Relaxed structures: P4/mbm Mo3B2(110) on Fm-3m SrCl2(111)

3 cells of Mo3B2(110) on 4 of SrCl2(111), with [1-10] along [1-21]; the film is strained by +4.5% and +0.3% in the plane and −1.4% along its normal. The learned potential PET-MAD placed the film on the substrate, for up to three pairs of terminations. DFT then relaxed up to 6 Å on each side of the interface, with the rest of the substrate held and the rest of the film rigid, and the same atoms of each slab alone.

The interface (36 B, 40 Cl, 54 Mo and 20 Sr atoms), relaxed in r2SCAN+rVV10:
150
Lattice="0 8.5269 0 -9.846 0 0 0 0 44.8" pbc="T T F"
Cl -7.383 1.424 6.859
Cl -2.46 1.424 6.859
Cl -9.844 5.687 6.859
Cl -4.921 5.687 6.859
Sr -4.925 2.84 7.962
Sr -0.002 2.84 7.962
Sr -7.387 7.103 7.962
Sr -2.464 7.103 7.962
Cl -4.922 0.001 8.961
Cl 0.001 0.001 8.961
Cl -7.384 4.264 8.961
Cl -2.461 4.264 8.961
Cl -4.925 2.842 10.959
Cl -0.002 2.842 10.959
Cl -7.386 7.105 10.959
Cl -2.463 7.105 10.959
Sr -4.923 0 11.959
Sr 0 0 11.959
Sr -7.385 4.263 11.959
Sr -2.462 4.263 11.959
Cl -7.385 1.421 12.964
Cl -2.462 1.421 12.964
Cl -4.923 5.685 12.964
Cl 0 5.685 12.964
Cl -4.923 0 14.973
Cl 0 0 14.973
Cl -7.385 4.263 14.973
Cl -2.462 4.263 14.973
Sr -7.385 1.421 15.978
Sr -2.462 1.421 15.978
Sr -4.923 5.685 15.978
Sr 0 5.685 15.978
Cl -4.923 2.842 16.983
Cl 0 2.842 16.983
Cl -7.385 7.106 16.983
Cl -2.462 7.106 16.983
Cl -7.385 1.421 18.993
Cl -2.462 1.421 18.993
Cl -4.923 5.685 18.993
Cl 0 5.685 18.993
Sr -4.923 2.842 19.998
Sr 0 2.842 19.998
Sr -7.385 7.106 19.998
Sr -2.462 7.106 19.998
Cl -7.356 4.249 20.942
Cl -2.461 4.349 20.931
Cl -4.93 8.482 21.037
Cl -9.833 8.462 21.053
Cl -0.065 2.797 22.912
Cl -4.708 2.75 23.012
Cl -7.347 7.054 23.057
Cl -2.453 7.314 23.244
Sr -7.232 4.241 23.828
Sr -2.389 4.456 23.815
Sr -9.705 8.459 24.209
Sr -5.08 8.448 24.474
Cl -7.405 1.612 24.776
Cl -9.664 5.291 25.085
Cl -4.851 5.407 25.097
Cl -2.167 2.068 25.454
B -7.077 8.013 26.857
B -3.74 8.087 26.877
B -0.545 8.096 26.883
Mo -8.743 3.867 27.208
Mo -5.432 3.866 27.204
Mo -2.164 3.823 27.305
Mo -7.098 1.668 27.424
Mo -3.77 1.643 27.494
Mo -0.555 1.638 27.508
Mo -7.082 5.97 27.549
Mo -3.806 5.999 27.486
Mo -0.514 6.011 27.493
Mo -8.704 8.107 28.351
Mo -5.442 8.119 28.35
Mo -2.159 8.068 28.403
B -7.081 3.797 28.744
B -3.797 3.834 28.788
B -0.521 3.838 28.795
B -7.076 0.573 29.712
B -3.803 0.564 29.724
B -0.508 0.564 29.724
Mo -8.727 2.32 29.654
Mo -5.43 2.32 29.656
Mo -2.163 2.355 29.693
Mo -8.715 5.314 29.668
Mo -5.44 5.307 29.666
Mo -2.157 5.374 29.71
B -7.072 7.116 29.718
B -3.818 7.1 29.728
B -0.496 7.099 29.735
B -7.077 3.83 30.614
B -3.805 3.83 30.627
B -0.508 3.829 30.627
Mo -8.71 8.096 31.138
Mo -5.445 8.095 31.141
Mo -2.157 8.107 31.151
Mo -7.077 1.714 31.801
Mo -3.804 1.711 31.807
Mo -0.507 1.71 31.805
Mo -7.077 5.96 31.799
Mo -3.811 5.96 31.806
Mo -0.5 5.958 31.807
Mo -8.719 3.834 32.439
Mo -5.437 3.834 32.439
Mo -2.155 3.834 32.439
B -7.078 8.098 32.943
B -3.796 8.098 32.943
B -0.514 8.098 32.943
Mo -8.719 1.037 33.85
Mo -5.437 1.037 33.85
Mo -2.155 1.037 33.85
Mo -8.719 6.636 33.848
Mo -5.437 6.636 33.848
Mo -2.155 6.636 33.848
B -7.077 2.885 33.886
B -3.795 2.885 33.886
B -0.513 2.885 33.886
B -7.077 4.787 33.887
B -3.796 4.787 33.887
B -0.514 4.787 33.887
B -7.077 8.099 34.819
B -3.796 8.099 34.819
B -0.513 8.099 34.819
Mo -8.72 3.837 35.308
Mo -5.438 3.837 35.308
Mo -2.156 3.837 35.308
Mo -7.08 1.741 36
Mo -3.798 1.741 36
Mo -0.516 1.741 36
Mo -7.08 5.932 36.002
Mo -3.798 5.932 36.002
Mo -0.516 5.932 36.002
Mo -8.721 8.1 36.631
Mo -5.439 8.1 36.631
Mo -2.157 8.1 36.631
B -7.08 3.834 37.245
B -3.798 3.834 37.245
B -0.516 3.834 37.245
Mo -8.719 2.249 37.881
Mo -5.437 2.249 37.881
Mo -2.155 2.249 37.881
Mo -8.718 5.42 37.883
Mo -5.436 5.42 37.883
Mo -2.154 5.42 37.883
B -7.08 0.493 37.958
B -3.798 0.493 37.958
B -0.516 0.493 37.958
B -7.08 7.181 37.954
B -3.799 7.181 37.954
B -0.517 7.181 37.954

The strained slab of P4/mbm Mo3B2(110) alone (36 B and 54 Mo atoms), relaxed in r2SCAN+rVV10:
90
Lattice="0 8.5269 0 -9.846 0 0 0 0 25.6" pbc="T T F"
B -7.038 8.098 7.243
B -3.757 8.098 7.243
B -0.475 8.098 7.243
Mo -8.679 3.834 7.622
Mo -5.397 3.834 7.622
Mo -2.115 3.834 7.622
Mo -7.038 1.685 7.908
Mo -3.756 1.685 7.908
Mo -0.474 1.685 7.908
Mo -7.038 5.984 7.908
Mo -3.756 5.984 7.908
Mo -0.474 5.984 7.908
Mo -8.68 8.098 8.732
Mo -5.397 8.098 8.732
Mo -2.115 8.098 8.732
B -7.038 3.835 9.166
B -3.756 3.835 9.166
B -0.474 3.835 9.166
B -7.038 0.563 10.101
B -3.756 0.563 10.101
B -0.474 0.563 10.101
Mo -8.679 2.341 10.073
Mo -5.397 2.341 10.073
Mo -2.115 2.341 10.073
Mo -8.679 5.329 10.073
Mo -5.397 5.329 10.073
Mo -2.115 5.329 10.073
B -7.038 7.107 10.101
B -3.756 7.107 10.101
B -0.474 7.107 10.101
B -7.038 3.835 11.007
B -3.756 3.835 11.007
B -0.474 3.835 11.007
Mo -8.679 8.098 11.535
Mo -5.397 8.098 11.535
Mo -2.115 8.098 11.535
Mo -7.038 1.712 12.189
Mo -3.756 1.712 12.189
Mo -0.474 1.712 12.189
Mo -7.038 5.957 12.189
Mo -3.756 5.957 12.189
Mo -0.474 5.957 12.189
Mo -8.679 3.834 12.826
Mo -5.397 3.834 12.826
Mo -2.115 3.834 12.826
B -7.038 8.098 13.331
B -3.756 8.098 13.331
B -0.474 8.098 13.331
Mo -8.679 1.037 14.238
Mo -5.397 1.037 14.238
Mo -2.115 1.037 14.238
Mo -8.679 6.636 14.236
Mo -5.397 6.636 14.236
Mo -2.115 6.636 14.236
B -7.038 2.884 14.274
B -3.756 2.884 14.274
B -0.474 2.884 14.274
B -7.038 4.786 14.275
B -3.756 4.786 14.275
B -0.474 4.786 14.275
B -7.038 8.098 15.207
B -3.756 8.098 15.207
B -0.474 8.098 15.207
Mo -8.68 3.837 15.696
Mo -5.398 3.837 15.696
Mo -2.116 3.837 15.696
Mo -7.04 1.741 16.387
Mo -3.758 1.741 16.387
Mo -0.476 1.741 16.387
Mo -7.04 5.931 16.389
Mo -3.759 5.931 16.389
Mo -0.476 5.931 16.389
Mo -8.681 8.1 17.019
Mo -5.399 8.1 17.019
Mo -2.117 8.1 17.019
B -7.041 3.834 17.632
B -3.759 3.834 17.632
B -0.477 3.834 17.632
B -7.04 0.492 18.346
B -3.759 0.492 18.346
B -0.476 0.492 18.346
Mo -8.679 2.249 18.269
Mo -5.397 2.249 18.269
Mo -2.115 2.249 18.269
Mo -8.678 5.42 18.271
Mo -5.396 5.42 18.271
Mo -2.114 5.42 18.271
B -7.041 7.181 18.342
B -3.759 7.181 18.342
B -0.477 7.181 18.342

The interface (36 B, 40 Cl, 54 Mo and 20 Sr atoms), relaxed in r2SCAN+rVV10:
150
Lattice="0 8.5269 0 -9.846 0 0 0 0 44.8" pbc="T T F"
Cl -7.383 1.424 6.634
Cl -2.46 1.424 6.634
Cl -9.844 5.687 6.634
Cl -4.921 5.687 6.634
Sr -4.925 2.84 7.736
Sr -0.002 2.84 7.736
Sr -7.387 7.103 7.736
Sr -2.464 7.103 7.736
Cl -4.922 0.001 8.736
Cl 0.001 0.001 8.736
Cl -7.384 4.264 8.736
Cl -2.461 4.264 8.736
Cl -4.925 2.842 10.733
Cl -0.002 2.842 10.733
Cl -7.386 7.105 10.733
Cl -2.463 7.105 10.733
Sr -4.923 0 11.733
Sr 0 0 11.733
Sr -7.385 4.263 11.733
Sr -2.462 4.263 11.733
Cl -7.385 1.421 12.738
Cl -2.462 1.421 12.738
Cl -4.923 5.685 12.738
Cl 0 5.685 12.738
Cl -4.923 0 14.748
Cl 0 0 14.748
Cl -7.385 4.263 14.748
Cl -2.462 4.263 14.748
Sr -7.385 1.421 15.753
Sr -2.462 1.421 15.753
Sr -4.923 5.685 15.753
Sr 0 5.685 15.753
Cl -4.923 2.842 16.758
Cl 0 2.842 16.758
Cl -7.385 7.106 16.758
Cl -2.462 7.106 16.758
Cl -7.385 1.421 18.767
Cl -2.462 1.421 18.767
Cl -4.923 5.685 18.767
Cl 0 5.685 18.767
Sr -4.923 2.842 19.772
Sr 0 2.842 19.772
Sr -7.385 7.106 19.772
Sr -2.462 7.106 19.772
Cl -4.924 8.518 20.728
Cl -0.001 8.518 20.728
Cl -7.386 4.2 20.8
Cl -2.463 4.254 20.776
Cl -7.391 6.965 22.728
Cl -4.864 2.797 22.785
Cl -0.07 2.797 22.784
Cl -2.468 7.007 22.808
Sr -9.818 8.485 23.675
Sr -4.966 8.485 23.675
Sr -7.391 4.141 23.835
Sr -2.469 4.104 23.866
Cl -7.393 1.332 24.516
Cl -9.841 5.599 24.725
Cl -4.946 5.604 24.724
Cl -2.47 1.201 24.865
Mo -9.035 7.011 26.765
Mo -5.771 7.009 26.765
Mo -2.48 7.07 26.816
Mo -7.402 0.541 26.97
Mo -4.049 0.635 27.091
Mo -0.911 0.635 27.088
Mo -4.173 4.836 27.093
Mo -0.784 4.837 27.094
Mo -7.403 4.894 27.225
Mo -9.064 2.751 27.905
Mo -5.74 2.752 27.905
Mo -2.48 2.785 27.914
B -7.403 7.047 28.33
B -4.129 7.022 28.334
B -0.83 7.022 28.334
B -7.402 1.755 29.16
B -4.12 1.781 29.205
B -0.84 1.781 29.205
B -7.403 3.678 29.231
B -4.127 3.731 29.226
B -0.832 3.73 29.226
Mo -9.051 5.521 29.218
Mo -5.756 5.521 29.218
Mo -2.48 5.533 29.192
Mo -9.056 8.521 29.219
Mo -5.748 8.521 29.218
Mo -2.479 8.502 29.245
B -7.403 7.018 30.177
B -4.122 7.018 30.174
B -0.838 7.018 30.174
Mo -9.042 2.742 30.688
Mo -5.764 2.742 30.688
Mo -2.48 2.76 30.68
Mo -7.403 0.639 31.322
Mo -4.119 0.637 31.327
Mo -0.841 0.637 31.328
Mo -7.403 4.876 31.324
Mo -4.122 4.881 31.322
Mo -0.838 4.881 31.322
Mo -9.044 7.021 31.959
Mo -5.762 7.021 31.959
Mo -2.48 7.021 31.959
B -7.402 2.758 32.464
B -4.12 2.758 32.464
B -0.838 2.758 32.464
Mo -9.044 1.286 33.407
Mo -5.762 1.286 33.407
Mo -2.48 1.286 33.407
Mo -9.044 4.23 33.407
Mo -5.762 4.23 33.407
Mo -2.48 4.23 33.407
B -7.402 6.063 33.407
B -4.12 6.063 33.407
B -0.838 6.063 33.407
B -7.403 7.98 33.407
B -4.121 7.98 33.407
B -0.839 7.98 33.407
B -7.403 2.757 34.334
B -4.121 2.757 34.334
B -0.839 2.757 34.334
Mo -9.046 7.022 34.858
Mo -5.764 7.022 34.858
Mo -2.482 7.022 34.858
Mo -7.404 0.622 35.508
Mo -4.122 0.622 35.508
Mo -0.84 0.622 35.508
Mo -7.404 4.892 35.507
Mo -4.122 4.892 35.507
Mo -0.84 4.892 35.507
Mo -9.048 2.756 36.181
Mo -5.766 2.756 36.181
Mo -2.484 2.756 36.181
B -7.404 7.021 36.56
B -4.122 7.021 36.56
B -0.84 7.021 36.56
B -7.408 1.863 37.487
B -4.126 1.863 37.487
B -0.844 1.863 37.487
B -7.409 3.654 37.487
B -4.127 3.654 37.487
B -0.845 3.654 37.487
Mo -9.043 5.582 37.543
Mo -5.761 5.582 37.543
Mo -2.479 5.582 37.543
Mo -9.047 8.459 37.545
Mo -5.765 8.459 37.545
Mo -2.483 8.459 37.545
B -7.406 7.018 38.258
B -4.124 7.018 38.258
B -0.842 7.018 38.258

The strained slab of P4/mbm Mo3B2(110) alone (36 B and 54 Mo atoms), relaxed in r2SCAN+rVV10:
90
Lattice="0 8.5269 0 -9.846 0 0 0 0 25.6" pbc="T T F"
Mo -9.049 6.912 7.055
Mo -5.767 6.912 7.055
Mo -2.485 6.912 7.055
Mo -7.407 0.475 7.407
Mo -4.125 0.474 7.407
Mo -0.843 0.474 7.407
Mo -7.407 4.824 7.406
Mo -4.125 4.824 7.407
Mo -0.843 4.824 7.406
Mo -9.048 2.649 8.184
Mo -5.766 2.649 8.184
Mo -2.484 2.649 8.184
B -7.407 6.913 8.63
B -4.125 6.913 8.63
B -0.844 6.913 8.63
B -7.407 1.687 9.485
B -4.125 1.687 9.485
B -0.843 1.687 9.485
B -7.407 3.612 9.485
B -4.125 3.612 9.485
B -0.843 3.612 9.485
Mo -9.048 5.418 9.506
Mo -5.766 5.418 9.506
Mo -2.484 5.418 9.506
Mo -9.048 8.407 9.506
Mo -5.766 8.408 9.506
Mo -2.484 8.408 9.506
B -7.407 6.912 10.46
B -4.125 6.912 10.46
B -0.843 6.912 10.46
Mo -9.048 2.649 10.975
Mo -5.766 2.649 10.975
Mo -2.484 2.649 10.975
Mo -7.407 0.523 11.613
Mo -4.125 0.523 11.613
Mo -0.843 0.523 11.613
Mo -7.407 4.775 11.613
Mo -4.125 4.775 11.613
Mo -0.843 4.775 11.613
Mo -9.048 6.913 12.25
Mo -5.766 6.913 12.25
Mo -2.484 6.913 12.25
B -7.407 2.649 12.755
B -4.125 2.649 12.755
B -0.843 2.649 12.755
Mo -9.048 1.177 13.697
Mo -5.766 1.177 13.697
Mo -2.484 1.177 13.697
Mo -9.048 4.121 13.697
Mo -5.766 4.121 13.697
Mo -2.484 4.121 13.697
B -7.407 5.954 13.697
B -4.125 5.954 13.697
B -0.843 5.954 13.697
B -7.407 7.871 13.697
B -4.125 7.871 13.697
B -0.843 7.871 13.697
B -7.407 2.649 14.624
B -4.125 2.649 14.624
B -0.843 2.649 14.624
Mo -9.05 6.913 15.149
Mo -5.768 6.913 15.149
Mo -2.486 6.913 15.149
Mo -7.408 0.513 15.798
Mo -4.126 0.513 15.798
Mo -0.844 0.513 15.798
Mo -7.408 4.783 15.798
Mo -4.126 4.783 15.798
Mo -0.844 4.783 15.798
Mo -9.052 2.647 16.471
Mo -5.77 2.647 16.471
Mo -2.488 2.647 16.471
B -7.408 6.912 16.851
B -4.126 6.912 16.851
B -0.844 6.912 16.851
B -7.412 1.754 17.777
B -4.13 1.754 17.777
B -0.849 1.754 17.777
B -7.413 3.545 17.778
B -4.131 3.545 17.778
B -0.849 3.545 17.778
Mo -9.047 5.473 17.834
Mo -5.765 5.473 17.834
Mo -2.483 5.473 17.834
Mo -9.051 8.351 17.836
Mo -5.769 8.351 17.836
Mo -2.487 8.351 17.836
B -7.41 6.909 18.549
B -4.128 6.909 18.549
B -0.846 6.909 18.549

The interface (36 B, 40 Cl, 54 Mo and 20 Sr atoms), relaxed in r2SCAN+rVV10:
150
Lattice="0 8.5269 0 -9.846 0 0 0 0 44.8" pbc="T T F"
Cl -7.383 1.424 6.67
Cl -2.46 1.424 6.67
Cl -9.844 5.687 6.67
Cl -4.921 5.687 6.67
Sr -4.925 2.84 7.772
Sr -0.002 2.84 7.772
Sr -7.387 7.103 7.772
Sr -2.464 7.103 7.772
Cl -4.922 0.001 8.772
Cl 0.001 0.001 8.772
Cl -7.384 4.264 8.772
Cl -2.461 4.264 8.772
Cl -4.925 2.842 10.77
Cl -0.002 2.842 10.77
Cl -7.386 7.105 10.77
Cl -2.463 7.105 10.77
Sr -4.923 0 11.769
Sr 0 0 11.769
Sr -7.385 4.263 11.769
Sr -2.462 4.263 11.769
Cl -7.385 1.421 12.774
Cl -2.462 1.421 12.774
Cl -4.923 5.685 12.774
Cl 0 5.685 12.774
Cl -4.923 0 14.784
Cl 0 0 14.784
Cl -7.385 4.263 14.784
Cl -2.462 4.263 14.784
Sr -7.385 1.421 15.789
Sr -2.462 1.421 15.789
Sr -4.923 5.685 15.789
Sr 0 5.685 15.789
Cl -4.923 2.842 16.794
Cl 0 2.842 16.794
Cl -7.385 7.106 16.794
Cl -2.462 7.106 16.794
Cl -7.385 1.421 18.803
Cl -2.462 1.421 18.803
Cl -4.923 5.685 18.803
Cl 0 5.685 18.803
Sr -4.923 2.842 19.808
Sr 0 2.842 19.808
Sr -7.385 7.106 19.808
Sr -2.462 7.106 19.808
Cl -9.802 0.005 20.77
Cl -7.33 4.263 20.827
Cl -2.488 4.254 20.798
Cl -5.013 0.024 20.861
Cl -2.541 7.252 22.685
Cl -9.787 2.945 22.764
Cl -4.924 2.761 22.914
Cl -7.375 7.009 22.93
Sr -9.803 8.477 23.676
Sr -2.49 4.171 23.75
Sr -7.352 4.202 23.867
Sr -4.876 0.028 24.068
Cl -4.743 5.758 24.725
Cl -7.525 1.358 24.76
Cl -2.091 1.389 24.773
Cl -0.522 5.885 24.814
B -9.387 3.653 26.655
B -6.156 3.665 26.695
B -2.897 3.679 26.677
Mo -7.785 2.137 27.228
Mo -4.517 5.178 27.238
Mo -1.309 2.183 27.251
Mo -1.134 5.146 27.262
B -9.425 0.277 27.4
B -6.131 0.291 27.417
Mo -4.513 2.269 27.427
Mo -7.785 5.05 27.442
B -6.14 7.04 27.422
B -2.872 7.055 27.413
B -2.875 0.306 27.454
B -9.422 7.026 27.454
B -9.459 3.617 28.365
B -6.145 3.666 28.395
B -2.833 3.716 28.371
Mo -7.78 7.918 28.768
Mo -4.501 7.937 28.79
Mo -1.226 7.931 28.765
Mo -9.432 1.526 29.383
Mo -6.183 1.518 29.423
Mo -2.825 1.534 29.425
Mo -9.467 5.801 29.431
Mo -6.104 5.813 29.429
Mo -2.859 5.805 29.392
Mo -7.791 3.67 30.082
Mo -4.501 3.662 30.086
Mo -1.22 3.665 30.096
B -9.427 7.934 30.579
B -6.147 7.931 30.588
B -2.865 7.928 30.581
Mo -7.797 0.899 31.497
Mo -4.512 0.902 31.513
Mo -1.218 0.896 31.513
B -9.427 2.711 31.508
B -6.151 2.716 31.516
B -2.861 2.712 31.522
B -9.43 4.62 31.521
B -6.142 4.616 31.516
B -2.863 4.622 31.51
Mo -7.784 6.434 31.512
Mo -4.501 6.434 31.502
Mo -1.223 6.437 31.513
B -9.427 7.931 32.459
B -6.145 7.931 32.459
B -2.863 7.931 32.459
Mo -7.786 3.667 32.965
Mo -4.504 3.667 32.965
Mo -1.222 3.667 32.965
Mo -9.428 1.526 33.6
Mo -6.146 1.526 33.6
Mo -2.864 1.526 33.6
Mo -9.43 5.808 33.599
Mo -6.148 5.808 33.599
Mo -2.866 5.808 33.599
Mo -7.788 7.931 34.236
Mo -4.506 7.931 34.236
Mo -1.224 7.931 34.236
B -9.426 3.667 34.745
B -6.144 3.667 34.745
B -2.862 3.667 34.745
B -9.427 0.35 35.721
B -6.145 0.35 35.721
B -2.863 0.35 35.721
Mo -7.785 2.158 35.694
Mo -4.503 2.158 35.694
Mo -1.221 2.158 35.694
Mo -7.785 5.181 35.694
Mo -4.503 5.181 35.694
Mo -1.221 5.181 35.694
B -9.428 6.986 35.721
B -6.146 6.986 35.721
B -2.864 6.986 35.721
B -9.427 3.669 36.592
B -6.144 3.669 36.592
B -2.863 3.669 36.592
Mo -7.788 7.932 37.05
Mo -4.506 7.932 37.05
Mo -1.224 7.932 37.05
Mo -9.426 1.587 37.789
Mo -6.144 1.587 37.789
Mo -2.862 1.587 37.789
Mo -9.422 5.752 37.786
Mo -6.14 5.752 37.786
Mo -2.858 5.752 37.786
Mo -7.785 3.666 38.165
Mo -4.503 3.666 38.165
Mo -1.221 3.666 38.165

The strained slab of P4/mbm Mo3B2(110) alone (36 B and 54 Mo atoms), relaxed in r2SCAN+rVV10:
90
Lattice="0 8.5269 0 -9.846 0 0 0 0 25.6" pbc="T T F"
B -9.428 3.668 7.043
B -6.146 3.668 7.043
B -2.864 3.668 7.043
Mo -7.787 2.222 7.749
Mo -4.505 2.222 7.749
Mo -1.223 2.222 7.749
Mo -7.787 5.115 7.748
Mo -4.505 5.115 7.748
Mo -1.223 5.115 7.748
B -9.428 0.302 7.787
B -6.146 0.302 7.787
B -2.864 0.302 7.787
B -9.428 7.035 7.787
B -6.146 7.035 7.787
B -2.864 7.035 7.787
B -9.428 3.669 8.757
B -6.146 3.669 8.757
B -2.864 3.669 8.757
Mo -7.787 7.932 9.14
Mo -4.505 7.932 9.14
Mo -1.223 7.932 9.14
Mo -9.428 1.526 9.8
Mo -6.146 1.526 9.8
Mo -2.864 1.526 9.8
Mo -9.428 5.811 9.8
Mo -6.146 5.811 9.8
Mo -2.864 5.811 9.8
Mo -7.787 3.669 10.446
Mo -4.505 3.669 10.446
Mo -1.223 3.669 10.446
B -9.428 7.932 10.961
B -6.146 7.932 10.961
B -2.864 7.932 10.961
Mo -7.787 0.893 11.896
Mo -4.505 0.894 11.896
Mo -1.223 0.894 11.896
B -9.428 2.72 11.896
B -6.146 2.72 11.896
B -2.864 2.72 11.896
B -9.428 4.617 11.896
B -6.146 4.617 11.896
B -2.864 4.617 11.896
Mo -7.787 6.444 11.896
Mo -4.505 6.444 11.896
Mo -1.223 6.444 11.896
B -9.428 7.932 12.842
B -6.146 7.932 12.842
B -2.864 7.932 12.842
Mo -7.787 3.669 13.348
Mo -4.505 3.669 13.348
Mo -1.223 3.669 13.348
Mo -9.428 1.528 13.983
Mo -6.146 1.528 13.983
Mo -2.864 1.528 13.983
Mo -9.43 5.809 13.982
Mo -6.148 5.809 13.982
Mo -2.866 5.809 13.982
Mo -7.788 7.932 14.62
Mo -4.506 7.932 14.62
Mo -1.224 7.932 14.62
B -9.427 3.668 15.128
B -6.145 3.668 15.128
B -2.863 3.668 15.128
B -9.428 0.351 16.105
B -6.146 0.351 16.105
B -2.864 0.351 16.105
Mo -7.785 2.159 16.077
Mo -4.503 2.159 16.077
Mo -1.221 2.159 16.077
Mo -7.785 5.182 16.077
Mo -4.503 5.182 16.077
Mo -1.222 5.182 16.077
B -9.428 6.987 16.104
B -6.146 6.987 16.104
B -2.864 6.987 16.104
B -9.427 3.671 16.975
B -6.145 3.671 16.975
B -2.863 3.671 16.975
Mo -7.788 7.933 17.433
Mo -4.506 7.933 17.433
Mo -1.224 7.933 17.433
Mo -9.427 1.588 18.172
Mo -6.145 1.588 18.172
Mo -2.863 1.588 18.172
Mo -9.422 5.753 18.169
Mo -6.14 5.753 18.169
Mo -2.858 5.753 18.169
Mo -7.785 3.667 18.548
Mo -4.503 3.667 18.548
Mo -1.221 3.667 18.548
